Relaxed structures: amorphous SiO2/HfO2 with an oxide layer of 75% Pa and 25% Zr

Each slab has the added oxide between SiO2 below and HfO2 above. Learned potentials melted, quenched and relaxed it. DFT then relaxed only its middle, for up to 12 steps.

A slab (Hf24O115Pa6Si24Zr2), relaxed in r2SCAN:
171
Lattice="10.5 0 0 0 10.5 0 0 0 30" pbc="T T F"
O 7.008 1.477 5.435
O 7.602 4.289 5.468
O 7.91 9.407 5.521
O 3.692 1.853 5.636
O 3.615 4.779 5.736
O 8.846 6.849 5.694
O 2.352 7.379 5.811
O 5.194 10.15 5.839
O 0.074 8.82 6.044
O 2.514 9.981 6.138
Si 6.789 10.482 6.08
Si 7.038 2.917 6.205
Si 9.007 8.393 6.247
Si 7.943 5.652 6.341
Si 3.836 0.393 6.389
Si 3.943 3.288 6.39
Si 1.629 8.667 6.532
Si 2.973 6.073 6.558
O 5.534 3.272 6.746
O 6.534 6.389 6.653
O 1.665 5.462 7.31
O 8.116 2.613 7.371
O 2.869 3.189 7.62
O 4.109 6.675 7.564
O 8.678 5.124 7.705
O 6.96 10.434 7.701
O 8.649 8.45 7.845
O 0.127 3.354 7.923
O 3.984 0.674 7.995
Si 5.672 6.67 7.984
Si 1.584 4.051 8.088
Si 9.042 3.619 8.219
O 1.655 8.47 8.158
O 1.358 0.632 8.396
Si 7.398 9.168 8.621
O 6.181 8.06 8.68
O 5.913 5.393 8.952
Si 2.839 0.826 9.086
Si 1.269 9.676 9.199
O 1.95 4.544 9.625
O 8.889 3.542 9.824
O 3.047 2.061 10.023
O 2.667 9.973 10.015
O 7.784 9.422 10.098
O 10.473 9.809 10.15
Si 5.641 5.056 10.56
O 4.925 3.595 10.766
O 0.025 1.946 11.039
Si 9.743 3.373 11.204
Si 1.86 4.799 11.228
Si 10.147 0.402 11.346
Si 3.763 2.612 11.333
O 4.858 6.304 11.269
O 6.989 4.852 11.411
O 0.279 4.59 11.518
Si 7.625 9.617 11.671
O 8.605 0.397 11.838
O 2.391 6.253 11.809
O 6.101 10.046 11.924
O 2.679 3.608 12.02
O 3.831 8.696 11.996
O 4.154 1.233 12.226
Si 3.788 7.048 12.271
O 8.785 3.4 12.496
O 8.148 8.313 12.472
Si 4.59 10.071 12.476
O 0.477 10.362 12.603
Si 7.375 4.134 12.825
O 6.426 2.966 13.422
O 7.457 5.392 13.865
O 4.117 6.975 13.877
O 4.682 10.055 14.092
Si 10.482 10.134 14.119
Pa 8.54 7.173 14.273
O 4.132 3.716 14.446
O 0.322 8.542 14.39
O 8.935 10.249 14.598
Pa 5.17 1.921 14.812
O 9.971 5.672 14.788
O 0.832 0.768 14.914
O 6.779 8.301 14.967
Zr 4.698 8.334 15.431
O 6.93 1.144 15.722
O 3.433 1.176 15.763
O 1.977 6.022 16.017
O 2.802 8.832 16.094
O 2.074 3.479 16.223
Pa 3.807 4.828 16.163
O 8.938 8.137 16.185
Hf 0.367 4.686 16.308
Pa 0.963 7.976 16.419
Pa 7.736 9.906 16.393
Pa 1.645 1.342 16.723
O 4.873 6.614 16.743
O 5.053 3.134 16.768
O 5.524 9.618 16.851
O 10.291 2.841 17.059
O 0.295 9.947 17.101
O 10.233 6.309 17.244
O 8.536 0.43 18.486
O 3.632 4.744 18.529
O 3.305 1.294 18.556
O 0.981 4.649 18.706
O 1.035 8.043 18.722
O 6.299 8.106 18.75
O 5.988 1.114 18.756
O 6.13 4.664 18.772
O 3.736 8.119 18.834
O 0.707 1.197 18.924
Hf 5.024 2.896 18.929
O 8.951 4.659 18.963
Hf 5.073 6.446 19.008
O 9.039 8.097 18.962
Zr 5.047 9.783 18.969
Hf 10.263 3.047 19.146
Hf 10.221 9.8 19.144
Hf 10.222 6.363 19.268
Hf 7.526 1.04 20.243
Hf 2.3 1.163 20.331
Hf 7.491 4.617 20.329
Hf 2.421 4.66 20.263
Hf 2.405 8.134 20.325
Hf 7.592 8.111 20.361
O 6.462 2.841 20.452
O 1.237 9.847 20.525
O 6.423 9.838 20.54
O 3.774 2.926 20.637
O 1.243 2.976 20.583
O 1.26 6.368 20.611
O 6.447 6.39 20.563
O 8.97 2.665 20.669
O 3.793 6.324 20.701
O 3.737 9.97 20.683
O 8.939 6.373 20.847
O 8.982 9.929 20.813
O 2.605 1.129 22.432
O 7.854 1.112 22.431
O 2.605 4.623 22.425
O 7.855 4.612 22.426
O 2.604 8.131 22.429
O 7.855 8.115 22.43
O 5.134 1.12 22.625
O 10.384 1.122 22.628
O 5.134 4.62 22.621
O 10.384 4.62 22.627
O 5.134 8.123 22.623
O 10.382 8.124 22.629
Hf 4.019 2.87 22.91
Hf 9.27 2.869 22.913
Hf 4.022 6.372 22.907
Hf 9.272 6.369 22.912
Hf 4.017 9.872 22.914
Hf 9.268 9.872 22.916
Hf 1.355 1.125 24.019
Hf 6.603 1.115 24.016
Hf 1.359 4.622 24.014
Hf 6.607 4.615 24.011
Hf 1.357 8.125 24.016
Hf 6.605 8.115 24.014
O 0.209 2.874 24.444
O 2.652 2.878 24.387
O 5.458 2.868 24.438
O 7.899 2.863 24.384
O 0.214 6.374 24.438
O 2.655 6.375 24.38
O 5.461 6.368 24.435
O 7.904 6.359 24.384
O 0.207 9.877 24.445
O 2.65 9.876 24.389
O 5.457 9.868 24.442
O 7.899 9.86 24.39

A slab (Hf24O115Pa6Si24Zr2), relaxed in r2SCAN:
171
Lattice="10.5 0 0 0 10.5 0 0 0 30" pbc="T T F"
O 0.666 5.363 5.38
O 9.705 2.914 5.461
O 2.442 7.147 5.749
O 4.953 0.424 5.82
O 10.183 0.298 5.888
O 7.594 1.298 5.899
O 0.193 8.203 5.986
O 2.316 9.972 5.986
Si 9.18 1.547 6.238
Si 10.303 4.247 6.195
O 4.221 5.457 6.228
Si 0.956 6.766 6.203
O 5.508 2.968 6.355
O 4.506 8.368 6.448
Si 6.073 1.426 6.502
O 6.653 5.391 6.493
Si 0.749 9.684 6.452
Si 3.874 9.891 6.523
O 9.153 5.271 6.654
Si 3.725 6.947 6.685
Si 5.353 4.503 6.872
O 0.578 3.699 7.516
Si 7.882 5.614 7.498
O 9.308 1.839 7.837
O 0.909 6.389 7.802
O 6.154 0.969 8.068
O 7.91 7.113 8.149
O 0.769 9.697 8.085
O 3.804 10.355 8.087
O 3.369 6.848 8.281
O 5.13 4.514 8.493
Si 10.492 2.656 8.612
O 7.689 4.542 8.72
Si 4.909 0.551 9.037
O 1.204 1.643 8.99
Si 2.011 6.292 8.988
Si 1.016 0.078 9.424
Si 6.316 4.673 9.595
O 4.323 1.885 9.729
O 2.096 4.937 9.82
Si 7.688 7.182 9.763
O 9.85 3.284 9.952
O 7.571 8.754 9.96
O 1.509 7.412 10.064
O 6.355 6.239 10.162
O 5.483 10.162 10.241
O 2.251 9.959 10.301
O 10.244 0.013 10.43
O 6.237 3.506 10.704
O 8.835 6.62 10.747
Si 2.274 8.467 11.002
Si 6.864 9.783 10.966
Si 4.862 2.664 11.051
O 7.867 0.474 11.34
O 3.84 3.86 11.344
O 3.777 7.943 11.251
Si 2.363 4.476 11.362
Si 10.149 3.315 11.551
O 1.255 3.349 11.683
Si 9.431 0.403 11.775
O 9.433 4.589 12.24
O 4.965 1.617 12.27
O 9.748 1.915 12.275
Si 8.868 6.123 12.307
O 6.565 8.977 12.326
O 1.504 8.652 12.415
O 2.338 5.525 12.591
Pa 5.165 7.546 12.819
O 9.747 9.809 12.946
O 7.398 6.191 13.009
O 9.897 7.115 13.084
Si 0.184 8.514 13.354
O 4.874 5.612 13.559
Pa 3.586 0.709 13.721
O 3.052 2.807 13.733
O 4.089 9.227 13.678
Pa 3.043 4.652 14.514
O 0.762 4.158 14.855
O 5.842 7.491 14.925
O 0.718 8.474 14.887
O 1.817 0.742 14.954
Zr 6.66 5.526 14.967
O 8.592 4.917 15.154
O 4.593 1.107 15.464
O 5.329 4.079 15.471
Si 10.071 4.822 15.749
O 2.809 6.244 15.842
Pa 1.051 2.082 16.334
O 2.889 3.192 16.462
Zr 1.687 7.79 16.491
O 0.014 6.193 16.554
O 3.412 8.693 16.615
Hf 4.951 2.58 16.712
Hf 5.278 7.966 16.81
O 10.359 0.61 16.946
O 6.503 6.125 16.928
O 10.122 3.75 17.03
O 6.609 9.348 16.96
O 6.725 1.816 17.089
Pa 6.811 0.28 18.474
O 4.603 1.547 18.535
O 1.681 6.816 18.511
O 1.602 1.528 18.599
O 4.931 4.19 18.625
O 4.807 6.84 18.609
Pa 10.183 5.423 18.731
O 8.465 6.706 18.691
O 1.498 9.424 18.688
O 8.633 1.475 18.798
O 8.283 4.207 18.829
O 8.667 9.432 18.776
O 4.814 9.467 18.817
O 1.593 4.265 18.864
Hf 6.707 5.528 18.899
Hf 10.252 0.252 19.008
Hf 3.251 5.509 19.134
Hf 3.17 0.205 19.162
O 6.632 1.699 20.294
Hf 1.49 2.818 20.321
Hf 4.963 2.846 20.272
Hf 8.427 2.81 20.286
Hf 1.476 8.086 20.273
Hf 4.995 8.121 20.321
Hf 8.473 8.1 20.252
O 6.666 6.919 20.385
O 10.3 6.929 20.365
O 10.332 1.674 20.519
O 3.203 1.644 20.616
O 3.21 6.904 20.581
O 3.295 4.223 20.738
O 6.605 4.208 20.724
O 10.196 4.186 20.67
O 6.739 9.406 20.675
O 10.295 9.441 20.736
O 3.169 9.453 20.763
O 1.466 3.053 22.411
O 4.969 3.05 22.407
O 8.467 3.054 22.406
O 1.474 8.304 22.393
O 4.969 8.302 22.404
O 8.468 8.304 22.397
O 1.472 0.333 22.59
O 4.973 0.329 22.603
O 8.47 0.332 22.597
O 1.474 5.578 22.596
O 4.971 5.578 22.596
O 8.472 5.582 22.594
Hf 3.222 4.463 22.89
Hf 6.721 4.464 22.885
Hf 10.22 4.466 22.891
Hf 3.221 9.715 22.882
Hf 6.722 9.716 22.887
Hf 10.221 9.719 22.876
Hf 1.47 1.798 23.991
Hf 4.972 1.801 23.992
Hf 8.471 1.803 23.99
Hf 4.973 7.049 23.987
Hf 1.474 7.055 23.979
Hf 8.472 7.054 23.982
O 10.222 8.35 24.347
O 3.217 0.652 24.41
O 6.724 0.653 24.418
O 10.223 0.655 24.407
O 3.221 3.095 24.366
O 6.719 3.095 24.361
O 10.214 3.099 24.368
O 3.224 5.905 24.412
O 6.722 5.903 24.41
O 10.223 5.909 24.41
O 3.216 8.347 24.357
O 6.724 8.344 24.359

A slab (Hf24O115Pa6Si24Zr2), relaxed in r2SCAN:
171
Lattice="10.5 0 0 0 10.5 0 0 0 30" pbc="T T F"
O 9.567 7.525 5.294
O 6.724 8.22 5.272
O 1.742 6.793 5.749
O 4.538 7.1 5.793
Si 8.147 7.855 6.061
Si 5.357 8.448 6.21
Si 0.199 6.823 6.272
O 7.968 3.675 6.442
O 10.166 5.298 6.521
Si 3.17 6.574 6.521
O 4.016 9.436 6.553
O 6.979 1.038 6.734
O 5.403 3.307 6.722
O 3.407 5.007 6.773
O 8.493 9.266 6.843
O 7.877 6.436 6.906
Si 6.842 2.643 7.07
Si 8.683 5.002 7.128
O 6.141 8.973 7.567
Si 7.304 10.127 7.555
Si 4.506 4.257 7.689
O 0.11 7.643 7.674
O 3.148 7.397 7.926
Si 3.329 9.028 8.001
O 1.824 9.548 8.251
O 5.345 5.358 8.602
O 6.963 2.756 8.68
O 3.683 3.305 8.7
O 8.854 4.557 8.701
Si 0.592 8.653 8.838
O 7.638 0.006 9.082
O 9.391 1.949 9.327
O 4.172 9.455 9.317
O 10.077 9.801 9.321
Si 8.358 3.208 9.46
Si 9.009 0.371 9.823
Si 5.111 5.862 10.118
O 5.102 7.444 10.241
O 0.94 7.891 10.225
Si 3.495 3.586 10.292
O 3.687 5.198 10.532
Si 4.446 8.81 10.745
O 2.025 3.156 10.782
O 8.39 3.43 11.059
O 6.287 5.478 11.158
O 4.604 2.877 11.267
O 8.584 10.392 11.344
O 3.112 8.47 11.552
Si 1.529 8.291 11.675
O 5.25 9.786 11.737
O 7.033 7.927 11.925
Si 8.07 9.15 12.291
Si 1.783 3.102 12.403
Si 9.325 3.56 12.381
Si 6.357 6.509 12.441
O 1.02 9.665 12.394
O 0.212 2.695 12.528
O 9.819 5.101 12.526
O 1.408 7.037 12.697
O 9.353 8.232 12.662
Si 4.466 2.54 12.871
O 2.897 2.074 13.023
O 2.299 4.498 13.037
O 4.835 6.658 13.05
O 5.413 1.308 13.296
Si 5.605 10.219 13.264
O 7.332 5.843 13.532
O 7.225 9.944 13.487
O 8.358 3.13 13.605
Zr 2.966 6.222 13.708
O 5.036 3.719 13.854
Pa 9.672 6.592 13.964
Si 0.602 9.851 13.951
O 9.67 0.053 14.222
O 4.876 9.49 14.494
O 0.621 8.387 14.709
O 1.666 0.216 14.815
Pa 6.961 3.875 14.955
O 1.229 5.697 15.116
O 8.482 8.081 15.224
O 8.655 5.359 15.466
O 3.137 7.344 15.507
O 1.731 2.898 15.562
O 7.184 1.723 15.672
Pa 8.34 0.103 15.876
Si 1.491 4.415 16.125
O 5.946 6.952 16.198
Zr 4.703 8.503 16.225
O 9.832 1.559 16.604
Hf 1.302 7.923 16.558
Pa 1.3 1.133 16.657
O 0.06 4.261 16.899
O 6.644 4.357 16.904
Pa 7.928 6.902 16.865
O 6.66 9.469 16.927
O 2.783 4.728 17.036
O 10.092 6.971 17.023
O 2.882 9.475 17.025
O 10.476 9.643 16.97
O 1.463 2.731 18.564
O 4.796 8.229 18.569
O 4.788 2.964 18.732
O 1.394 8.133 18.703
O 8.283 8.218 18.739
O 8.338 0.214 18.752
O 8.242 2.983 18.783
O 8.154 5.6 18.771
O 1.342 0.199 18.888
O 4.799 0.223 18.911
Pa 10.054 4.161 18.872
O 4.839 5.49 18.865
Hf 6.46 4.141 19.025
Hf 3.156 4.242 18.985
O 1.333 5.384 19.045
Hf 3.122 9.441 19.125
Hf 10.061 9.436 19.089
Hf 6.523 9.513 19.063
Hf 8.29 1.581 20.32
Hf 4.789 1.651 20.349
Hf 4.819 6.833 20.333
Hf 1.382 1.603 20.375
Hf 1.348 6.839 20.388
Hf 8.281 6.86 20.404
O 10.112 2.685 20.497
O 6.521 8.015 20.5
O 10.08 7.972 20.51
O 6.539 2.725 20.561
O 3.043 2.775 20.561
O 3.102 7.996 20.561
O 3.045 0.221 20.808
O 6.622 0.215 20.767
O 10.039 0.174 20.761
O 3.114 5.478 20.79
O 6.581 5.455 20.784
O 9.954 5.471 20.785
O 1.306 1.354 22.473
O 4.817 1.355 22.47
O 8.311 1.361 22.47
O 1.314 6.603 22.465
O 4.809 6.606 22.467
O 8.309 6.609 22.465
O 1.311 4.074 22.661
O 4.81 4.076 22.657
O 8.31 4.081 22.665
O 1.309 9.326 22.662
O 4.81 9.328 22.667
O 8.309 9.331 22.661
Hf 3.061 5.192 22.948
Hf 6.559 5.195 22.948
Hf 10.062 5.193 22.948
Hf 3.059 10.441 22.953
Hf 6.56 10.447 22.955
Hf 10.059 10.446 22.954
Hf 8.309 7.859 24.049
Hf 1.31 2.607 24.056
Hf 4.811 2.609 24.052
Hf 8.31 2.608 24.056
Hf 1.309 7.854 24.051
Hf 4.809 7.855 24.054
O 3.062 1.312 24.422
O 6.564 1.314 24.43
O 10.057 1.313 24.431
O 3.06 6.56 24.423
O 6.559 6.563 24.422
O 10.062 6.562 24.419
O 3.061 3.754 24.478
O 6.558 3.757 24.477
O 10.061 3.756 24.479
O 3.056 9.002 24.481
O 6.56 9.005 24.48
O 10.058 9.004 24.478

A slab (Hf24O115Pa6Si24Zr2), relaxed in r2SCAN:
171
Lattice="10.5 0 0 0 10.5 0 0 0 30" pbc="T T F"
O 8.241 4.316 5.36
O 5.349 4.508 5.492
O 0.232 5.026 5.479
O 10.277 2.437 5.881
O 2.716 5.594 5.893
O 0.695 7.567 5.95
Si 9.689 3.949 6.065
O 0.072 10.287 6.128
Si 6.854 4.629 6.175
O 8.18 1.117 6.322
Si 1.188 6.043 6.297
O 2.595 9.152 6.309
Si 3.985 4.705 6.418
O 5.634 1.477 6.541
Si 0.996 9.025 6.616
Si 9.772 1.103 6.68
O 3.477 3.138 6.657
O 6.851 6.189 6.684
O 5.046 8.304 7.121
Si 7.044 1.832 7.236
O 6.988 3.467 7.326
Si 4.295 1.884 7.354
Si 3.743 9.258 7.458
Si 5.669 6.847 7.624
O 3.729 0.395 7.671
O 9.613 4.097 7.693
O 4.532 5.652 7.668
O 0.929 5.877 7.908
O 0.747 9.041 8.227
O 9.845 1.242 8.331
O 7.288 1.22 8.733
O 4.702 2.615 8.738
Si 10.188 5.199 8.731
O 3.22 8.6 8.851
O 8.946 6.193 9.015
O 6.398 7.083 9.049
Si 8.697 1.505 9.525
Si 1.726 8.496 9.457
Si 7.699 6.638 9.95
Si 4.115 3.202 10.142
O 3.119 4.518 10.055
O 0.447 4.696 10.065
O 1.705 7.013 10.163
O 8.229 2.875 10.351
O 1.392 9.677 10.496
O 9.324 0.492 10.62
Si 1.831 5.418 10.599
O 3.318 2.02 10.941
O 5.513 3.54 10.863
O 7.356 5.347 10.855
O 8.193 7.864 10.9
Si 7.091 3.783 11.139
Si 0.198 10.424 11.298
O 0.967 1.17 11.984
O 1.853 5.326 12.213
Si 2.512 1.582 12.288
Si 9.01 8.12 12.298
O 10.171 9.252 12.262
O 9.776 6.712 12.617
O 7.144 3.556 12.742
O 3.207 0.386 13.139
O 2.484 2.875 13.262
O 4.112 6.226 13.355
O 8.025 8.712 13.415
O 5.278 8.767 13.37
O 9.717 4.138 13.684
O 6.217 1.32 13.797
Si 9.849 5.735 13.893
Si 6.365 2.925 14.002
Pa 2.712 4.761 14.06
Si 4.629 7.524 14.143
Zr 6.709 9.945 14.24
O 9.153 1.167 14.355
O 4.954 3.563 14.542
O 8.477 6.197 14.711
O 0.71 5.844 14.818
O 3.334 8.145 15.015
Zr 3.312 10.277 14.993
Hf 9.426 2.95 15.233
O 7.328 3.23 15.333
O 10.452 8.453 15.302
O 5.534 6.993 15.415
Hf 9.833 10.31 15.59
O 1.455 0.256 15.662
O 1.078 3.326 15.72
O 5.264 9.875 15.754
O 3.617 1.524 16.091
O 7.829 9.68 16.056
O 2.996 5.354 16.16
Pa 7.459 6.071 16.447
O 9.276 4.51 16.657
Si 0.226 8.088 16.848
O 9.968 1.449 16.908
Pa 5.218 2.924 16.904
Hf 1.793 1.84 17.034
Hf 3.881 7.296 16.956
O 5.809 4.912 17.096
Pa 0.808 5.189 17.123
O 1.661 7.389 17.104
O 6.296 1.297 17.3
O 9.648 6.946 17.33
Hf 6.294 9.776 17.495
O 10.34 9.456 17.622
O 5.819 7.699 17.833
O 3.578 9.174 17.767
O 3.35 2.911 18.161
O 0.807 3.327 18.262
O 7.57 6.095 18.532
O 1.541 0.721 18.748
O 3.728 6.287 18.736
Hf 9.857 0.614 18.795
O 8.085 10.121 18.917
O 8.915 2.547 19.205
O 5.72 3.137 19.228
O 0.732 5.955 19.236
O 5.492 10.001 19.407
Hf 5.738 6.484 19.777
Pa 3.264 9.763 19.808
Pa 8.998 6.606 20.023
Hf 3.859 3.12 20.094
Hf 0.332 3.157 20.187
O 1.99 8.245 20.19
Hf 2.546 6.268 20.34
Hf 7.429 3.11 20.379
O 2.077 4.153 20.447
O 7.145 7.829 20.431
O 7.062 5.104 20.61
Hf 7.09 9.939 20.628
O 3.965 1.224 20.713
O 10.34 1.243 20.744
O 4.483 7.934 20.737
O 9.651 4.585 20.832
O 4.444 5.012 20.773
O 9.778 8.242 20.777
O 6.913 1.32 21.036
O 3.198 2.971 22.407
O 8.448 2.965 22.407
O 3.197 6.466 22.406
O 8.447 6.468 22.406
O 3.196 9.965 22.405
O 8.446 9.967 22.407
O 0.478 2.966 22.603
O 5.726 2.966 22.604
O 0.475 6.462 22.603
O 5.726 6.468 22.602
O 0.473 9.965 22.603
O 5.727 9.967 22.603
Hf 4.614 1.216 22.887
Hf 9.863 1.216 22.889
Hf 4.612 4.717 22.89
Hf 9.862 4.713 22.89
Hf 4.612 8.217 22.889
Hf 9.861 8.213 22.889
Hf 1.95 2.965 23.993
Hf 7.2 2.966 23.993
Hf 1.949 6.463 23.993
Hf 7.198 6.466 23.992
Hf 1.948 9.964 23.99
Hf 7.2 9.966 23.994
O 0.805 1.216 24.416
O 3.246 1.217 24.358
O 6.054 1.216 24.418
O 8.497 1.219 24.364
O 0.803 4.714 24.419
O 3.246 4.719 24.365
O 6.053 4.718 24.417
O 8.494 4.717 24.361
O 0.805 8.214 24.413
O 3.247 8.216 24.363
O 6.055 8.218 24.416
O 8.497 8.216 24.365

A slab (Hf24O115Pa6Si24Zr2), relaxed in r2SCAN:
171
Lattice="10.5 0 0 0 10.5 0 0 0 30" pbc="T T F"
O 6.974 1.133 5.38
O 1.548 0.157 5.604
O 4.211 0.313 5.561
O 9.504 0.503 5.57
O 8.792 3.213 5.57
Si 8.408 1.641 5.969
O 10.424 8.464 6.098
Si 5.689 0.572 6.231
O 9.564 5.928 6.218
Si 2.854 0.858 6.276
Si 0.152 10.073 6.264
O 3.076 2.492 6.351
Si 8.686 4.574 6.515
O 7.142 5.053 6.497
O 6.045 9.573 6.725
Si 9.586 7.378 6.995
O 4.683 4.481 7.114
O 8.088 7.968 7.094
O 5.433 1.809 7.267
Si 4.251 2.934 7.413
O 8.391 1.663 7.604
Si 5.97 5.375 7.561
O 5.741 6.997 7.64
Si 6.633 8.383 7.638
O 2.651 0.529 7.887
O 0.504 2.255 7.942
O 0.215 10.229 7.899
O 9.149 4.119 8.009
Si 9.465 2.589 8.405
Si 1.196 0.878 8.521
O 10.138 7.206 8.529
O 3.826 2.789 8.953
O 6.43 4.784 8.996
O 6.766 9.087 9.08
O 3.591 5.6 9.603
O 9.437 2.303 9.992
Si 3.552 3.985 10.043
O 0.988 0.71 10.124
Si 10.272 6.911 10.095
O 0.958 5.883 10.409
O 8.876 6.141 10.459
O 5.017 7.742 10.511
O 2.538 8.173 10.469
Si 6.305 4.382 10.569
Si 3.586 6.941 10.586
Si 6.261 8.739 10.579
Si 10.103 1.134 10.899
O 2.313 3.527 10.925
O 4.837 3.895 11.007
O 10.479 8.163 11.132
O 8.948 10.495 11.075
O 7.202 3.19 11.222
O 7.473 8.053 11.402
O 6.544 5.667 11.502
O 6.281 10.091 11.547
Si 7.891 6.535 11.651
Zr 1.358 4.848 12.045
O 3.148 6.402 12.075
Si 7.816 10.316 12.214
O 10.003 4.205 12.258
O 0.031 1.537 12.39
Pa 1.676 8.285 12.457
Si 7.047 2.718 12.775
O 3.579 9.402 12.864
O 7.616 1.242 12.966
O 8.466 6.226 13.122
O 0.774 6.542 13.224
O 2.464 1.417 13.309
O 5.483 2.622 13.286
Si 9.088 4.761 13.439
O 8.283 9.353 13.441
Si 0.881 1.177 13.725
Pa 4.306 0.488 13.833
O 7.86 3.722 13.76
O 2.349 4.579 14
O 0.793 10.066 14.034
Zr 4.17 3.853 14.354
O 10.01 4.81 14.76
O 0.324 2.107 14.94
O 2.028 7.896 14.905
Si 7.861 9.386 15.005
O 6.317 10.026 15.015
Hf 1.302 5.965 15.205
O 3.749 2.257 15.343
O 5.221 4.823 15.616
O 3.757 10.195 15.62
O 7.719 7.972 15.787
O 8.913 10.275 15.887
O 10.407 7.171 16.142
Pa 0.891 9.113 16.273
Pa 9.759 3.321 16.433
O 7.796 2.159 16.564
O 4.889 7.554 16.55
O 2.788 6.005 16.708
Hf 5.361 9.385 16.757
O 1.534 0.419 16.953
O 0.753 4.664 16.982
O 8.543 4.906 16.952
O 5.377 1.283 17.097
Hf 3.324 1.373 17.284
Hf 8.551 6.879 17.319
Pa 4.921 5.733 17.529
Si 6.513 2.314 17.562
Hf 8.481 0.241 17.901
O 3.201 3.28 17.9
O 9.541 8.909 17.893
O 3.901 9.778 18.093
O 6.129 3.778 18.172
O 1.559 8.16 18.236
O 6.828 9.515 18.208
O 9.928 1.752 18.265
O 6.765 6.702 18.274
Hf 1.656 6.083 18.406
O 10.018 6.528 18.836
O 7.164 1.667 18.914
O 3.516 5.534 19.205
O 3.203 1.333 19.378
O 1.127 4.62 19.793
Hf 10.326 8.579 19.8
Hf 3.047 3.393 19.916
O 8.968 10.268 19.893
Pa 3.4 9.857 20.127
Hf 10.291 1.324 20.203
Hf 6.948 3.351 20.178
O 8.251 4.837 20.19
Hf 6.655 8.792 20.193
O 1.116 10.157 20.161
O 5.322 10.358 20.453
O 4.952 3.003 20.648
Hf 10.042 5.478 20.605
O 5.004 7.846 20.578
O 1.101 7.246 20.71
O 8.503 7.758 20.683
O 8.612 2.333 20.806
O 1.416 2.36 20.769
O 3.196 3.776 22.334
O 6.707 3.774 22.337
O 10.204 3.776 22.337
O 3.199 9.023 22.329
O 6.708 9.024 22.331
O 10.202 9.024 22.33
O 3.198 1.247 22.529
O 6.704 1.246 22.527
O 10.2 1.248 22.532
O 3.202 6.496 22.53
O 6.7 6.494 22.526
O 10.199 6.495 22.53
Hf 1.449 2.363 22.821
Hf 4.951 2.36 22.814
Hf 8.452 2.364 22.819
Hf 1.449 7.61 22.812
Hf 4.952 7.611 22.814
Hf 8.451 7.612 22.812
Hf 3.199 5.024 23.921
Hf 6.7 5.026 23.92
Hf 10.2 5.025 23.923
Hf 3.199 10.271 23.916
Hf 6.702 10.275 23.916
Hf 10.2 10.272 23.918
O 1.449 0.918 24.347
O 4.951 0.919 24.339
O 8.45 0.921 24.346
O 1.452 3.728 24.297
O 4.947 3.729 24.285
O 8.455 3.73 24.296
O 1.449 6.172 24.344
O 4.952 6.172 24.347
O 8.447 6.173 24.344
O 1.453 8.975 24.286
O 4.952 8.979 24.285
O 8.454 8.978 24.288
